Relaxed structures: P42/mnm SnO2(110) on P4mm BaTiO3(110)

3 cells of SnO2(110) on 3 of BaTiO3(110), with [1-10] along [1-11]; the film is strained by +3.5% and +1.9% in the plane and −0.8% along its normal. The learned potential PET-MAD placed the film on the substrate, for up to three pairs of terminations. DFT then relaxed up to 6 Å on each side of the interface, with the rest of the substrate held and the rest of the film rigid, and the same atoms of each slab alone.

The interface (21 Ba, 135 O, 36 Sn and 21 Ti atoms), relaxed in r2SCAN+rVV10:
213
Lattice="4.0379 5.6231 0 -8.0758 5.6231 0 0 0 53.76" pbc="T T F"
O -6.103 7.019 7.133
O -2.065 7.019 7.133
O 1.973 7.019 7.133
Ba -4.04 5.618 8.154
Ba -0.002 5.618 8.154
Ba -4.04 11.241 8.154
O -4.111 2.929 8.316
O -0.074 2.929 8.316
O -4.111 8.552 8.316
Ti -1.979 2.592 8.397
Ti -6.017 8.215 8.397
Ti -1.979 8.215 8.397
O -6.12 4.353 9.639
O -2.082 4.353 9.639
O 1.956 4.353 9.639
O -2.053 1.456 9.803
O -6.091 7.079 9.803
O -2.053 7.079 9.803
Ti -5.972 5.542 11.109
Ti -1.935 5.542 11.109
Ti 2.103 5.542 11.109
O -4.129 5.612 11.107
O -0.091 5.612 11.107
O 3.947 5.612 11.107
Ba 0.016 2.79 11.153
Ba -4.022 8.413 11.153
Ba 0.016 8.413 11.153
O -2.063 4.217 12.535
O 1.974 4.217 12.535
O -6.101 7.029 12.535
O -2.063 7.029 12.535
O 1.974 7.029 12.535
O -2.063 9.841 12.535
Ti -1.951 2.812 13.941
O -0.085 2.812 13.941
Ba -8.063 5.623 13.941
Ba -4.025 5.623 13.941
Ba 0.013 5.623 13.941
Ti -5.989 8.435 13.941
O -4.123 8.435 13.941
Ti -1.951 8.435 13.941
O -0.085 8.435 13.941
O -2.063 4.217 15.347
O 1.974 4.217 15.347
O -6.101 7.029 15.347
O -2.063 7.029 15.347
O 1.974 7.029 15.347
O -2.063 9.841 15.347
Ba -4.025 2.812 16.752
Ba 0.013 2.812 16.752
Ti -5.989 5.623 16.752
O -4.123 5.623 16.752
Ti -1.951 5.623 16.752
O -0.085 5.623 16.752
Ti 2.087 5.623 16.752
O 3.953 5.623 16.752
Ba -4.025 8.435 16.752
O -2.063 4.217 18.158
O 1.974 4.217 18.158
O -6.101 7.029 18.158
O -2.063 7.029 18.158
O 1.974 7.029 18.158
O -2.063 9.841 18.158
Ti -1.951 2.812 19.564
O -0.085 2.812 19.564
Ba -8.063 5.623 19.564
Ba -4.025 5.623 19.564
Ba 0.013 5.623 19.564
Ti -5.989 8.435 19.564
O -4.123 8.435 19.564
Ti -1.951 8.435 19.564
O -0.085 8.435 19.564
O 1.979 7.017 20.93
O -2.068 4.215 20.97
O 1.972 4.177 20.958
O -6.115 7.024 21.017
O -2.067 7.063 20.955
O -2.058 9.854 21.013
Ba -4.018 8.461 22.322
Ba -4.003 2.819 22.355
Ba -0.005 2.795 22.417
Ti -1.917 5.542 22.368
O -0.077 5.603 22.353
O 3.934 5.603 22.4
Ti -5.984 5.659 22.386
O -4.14 5.662 22.381
Ti 2.081 5.687 22.379
O 1.934 7.04 23.64
O -2.091 4.339 23.77
O 1.899 4.256 23.838
O -1.963 7.033 23.803
O -6.068 4.273 23.912
O -6.137 6.966 23.896
O -4.161 8.414 24.951
Ti -1.86 8.369 25.022
O -0.163 2.773 25.144
Ti 2.102 2.927 25.09
O -4.056 2.854 25.176
Ba -3.963 5.711 25.154
Ba -4.015 11.197 25.339
Ti -2.036 2.538 25.353
Ba -0.117 5.42 25.351
O 1.865 6.672 26.195
O 2.248 3.94 26.627
O -2.309 7.584 26.614
O -1.881 3.447 27.23
O 0.848 1.354 27.384
O -4.685 5.013 27.44
Sn -0.583 2.273 28.541
O -3.232 9.887 28.48
Sn 2.716 4.051 28.601
Sn -3.26 4.156 28.633
O -4.684 7.689 28.643
Sn -2.575 7.875 28.592
O -0.4 8.003 28.641
O 0.575 4.058 28.696
O -1.941 5.853 28.693
Sn -5.977 5.998 28.69
O 2.224 6.142 28.748
Sn 0.15 6.059 28.875
O 0.754 1.352 29.948
O -1.935 3.155 29.893
O -4.619 5.041 29.978
O 2.764 4.106 30.68
O -2.563 7.903 30.675
O 0.11 6.025 30.825
O -1.354 1.161 32.006
Sn 0.764 1.323 31.985
O -4.038 3.036 32.004
Sn -1.92 3.187 31.973
O 0.194 3.352 32.001
O -6.747 4.912 31.984
Sn -4.613 5.062 32
Sn 1.461 5.053 32.033
O -2.484 5.218 31.984
Sn -1.263 6.955 32.034
O -5.179 7.094 31.995
Sn -3.943 8.811 31.957
O 2.789 4.127 33.278
O 0.097 6.001 33.278
O -2.595 7.876 33.278
O 0.77 1.316 34.041
O -1.922 3.191 34.041
O -4.614 5.065 34.041
Sn -0.574 2.256 35.327
O 0.671 3.972 35.327
Sn -3.266 4.13 35.327
Sn 2.791 4.129 35.326
O -2.021 5.847 35.327
Sn -5.958 6.004 35.327
Sn 0.099 6.004 35.326
O 2.217 6.161 35.328
O -4.713 7.721 35.327
Sn -2.593 7.878 35.326
O -0.475 8.035 35.328
O -3.167 9.91 35.328
O 0.77 1.315 36.612
O -1.922 3.19 36.612
O -4.614 5.064 36.612
O 2.789 4.128 37.375
O 0.097 6.002 37.375
O -2.595 7.877 37.375
O -1.348 1.161 38.661
Sn 0.772 1.318 38.66
O -4.04 3.035 38.661
Sn -1.92 3.192 38.66
O 0.198 3.349 38.662
O -6.732 4.91 38.661
Sn -4.612 5.066 38.66
Sn 1.445 5.067 38.661
O -2.494 5.224 38.662
Sn -1.247 6.941 38.661
O -5.186 7.098 38.662
Sn -3.939 8.816 38.661
O 2.789 4.127 39.946
O 0.097 6.001 39.946
O -2.595 7.876 39.946
O 0.77 1.316 40.709
O -1.922 3.191 40.709
O -4.614 5.065 40.709
Sn -0.577 2.252 41.948
Sn -3.269 4.127 41.948
Sn -5.961 6.001 41.948
O 0.658 3.963 41.982
Sn 2.788 4.126 42.025
O -2.034 5.838 41.982
Sn 0.096 6 42.025
O 2.227 6.164 41.981
O -4.726 7.712 41.982
Sn -2.596 7.875 42.025
O -0.465 8.039 41.981
O -3.157 9.913 41.981
O 0.767 1.312 43.248
O -1.925 3.186 43.248
O -4.617 5.061 43.248
O 2.789 4.123 44.061
O 0.097 5.997 44.061
O -2.595 7.871 44.061
Sn 0.766 1.311 45.245
Sn -1.926 3.186 45.245
Sn -4.618 5.06 45.245
O -1.319 1.214 45.483
O -4.011 3.088 45.483
O 0.16 3.282 45.486
O -6.703 4.962 45.483
Sn 1.441 5.06 45.488
O -2.532 5.156 45.486
Sn -1.251 6.934 45.488
O -5.224 7.031 45.486
Sn -3.943 8.809 45.488
O 2.786 4.121 46.63
O 0.094 5.996 46.63
O -2.598 7.87 46.63

The strained slab of P42/mnm SnO2(110) alone (72 O and 36 Sn atoms), relaxed in r2SCAN+rVV10:
108
Lattice="4.0379 5.6231 0 -8.0758 5.6231 0 0 0 33.6" pbc="T T F"
O 0.776 1.312 7.168
O -1.916 3.186 7.168
O -4.608 5.061 7.168
Sn -0.57 2.25 8.309
O 0.709 4.026 8.324
Sn -3.261 4.124 8.309
O -1.983 5.901 8.324
Sn -5.953 5.999 8.309
O 2.19 6.096 8.324
O -4.675 7.775 8.324
O -0.502 7.97 8.324
O -3.194 9.845 8.325
Sn 2.796 4.124 8.553
Sn 0.104 5.998 8.553
Sn -2.588 7.873 8.553
O 0.777 1.313 9.74
O -1.915 3.188 9.739
O -4.606 5.062 9.739
O 2.797 4.126 10.542
O 0.105 6 10.542
O -2.587 7.875 10.542
O -1.354 1.148 11.813
Sn 0.778 1.314 11.769
O -4.046 3.023 11.813
Sn -1.914 3.189 11.768
O 0.219 3.355 11.812
O -6.738 4.897 11.813
Sn -4.606 5.063 11.768
Sn 1.451 5.063 11.846
O -2.473 5.23 11.812
Sn -1.241 6.938 11.846
O -5.165 7.104 11.812
Sn -3.933 8.812 11.846
O 2.798 4.127 13.084
O 0.106 6.001 13.084
O -2.586 7.876 13.084
O 0.779 1.316 13.847
O -1.913 3.191 13.847
O -4.605 5.065 13.847
Sn -0.566 2.256 15.133
O 0.68 3.972 15.133
Sn -3.258 4.13 15.133
Sn 2.799 4.129 15.133
O -2.012 5.847 15.133
Sn -5.95 6.004 15.133
Sn 0.107 6.004 15.133
O 2.226 6.161 15.134
O -4.704 7.721 15.133
Sn -2.584 7.878 15.133
O -0.466 8.035 15.134
O -3.158 9.91 15.134
O 0.779 1.315 16.418
O -1.913 3.19 16.418
O -4.605 5.064 16.418
O 2.798 4.128 17.181
O 0.106 6.002 17.181
O -2.586 7.877 17.181
O -1.339 1.161 18.467
Sn 0.78 1.318 18.467
O -4.031 3.035 18.467
Sn -1.911 3.192 18.467
O 0.207 3.349 18.468
O -6.723 4.91 18.467
Sn -4.604 5.066 18.467
Sn 1.453 5.067 18.467
O -2.485 5.224 18.468
Sn -1.239 6.941 18.467
O -5.177 7.098 18.468
Sn -3.931 8.816 18.467
O 2.798 4.127 19.752
O 0.106 6.001 19.752
O -2.586 7.876 19.752
O 0.779 1.316 20.515
O -1.913 3.191 20.515
O -4.605 5.065 20.515
Sn -0.568 2.252 21.754
O 0.667 3.963 21.788
Sn -3.26 4.127 21.754
Sn 2.797 4.126 21.831
O -2.025 5.838 21.788
Sn -5.952 6.001 21.754
Sn 0.105 6 21.831
O 2.235 6.164 21.787
O -4.717 7.712 21.788
Sn -2.587 7.875 21.831
O -0.457 8.039 21.787
O -3.148 9.913 21.787
O 0.776 1.312 23.054
O -1.916 3.186 23.054
O -4.608 5.061 23.054
O 2.798 4.123 23.867
O 0.106 5.997 23.867
O -2.586 7.871 23.867
Sn 0.775 1.311 25.052
Sn -1.917 3.186 25.052
Sn -4.609 5.06 25.052
O -1.311 1.214 25.289
O -4.003 3.088 25.289
O 0.169 3.282 25.292
O -6.695 4.962 25.289
Sn 1.45 5.06 25.294
O -2.523 5.156 25.292
Sn -1.242 6.934 25.294
O -5.215 7.031 25.292
Sn -3.934 8.809 25.294
O 2.794 4.121 26.436
O 0.103 5.996 26.436
O -2.59 7.87 26.436
